Relaxed crystal structures

Ca3Fe2TiO8 (P21), relaxed in r2SCAN+U:
{"group": "P2_1", "cell": {"a": 5.52, "b": 5.467, "c": 11.162, "beta": 90.06}, "sites": [["Ca", "2a", 0.2268, -0.0006, 0.1864], ["Ca", "2a", 0.2272, 0, 0.8137], ["Ca", "2a", 0.2287, 0.0655, 0.4993], ["Fe", "2a", 0.2564, 0.531, 0.3283], ["Fe", "2a", 0.3129, 0.4767, 0.9995], ["Ti", "2a", 0.2654, 0.5305, 0.6641], ["O", "2a", 0.0196, 0.8103, 0.3534], ["O", "2a", 0.0295, 0.8042, 0.6457], ["O", "2a", 0.1725, 0.5631, 0.8548], ["O", "2a", 0.1739, 0.5617, 0.1447], ["O", "2a", 0.3394, 0.5133, 0.5022], ["O", "2a", 0.3766, 0.1324, 0.0002], ["O", "2a", 0.4694, 0.2596, 0.7043], ["O", "2a", 0.4767, 0.2526, 0.2968]]}
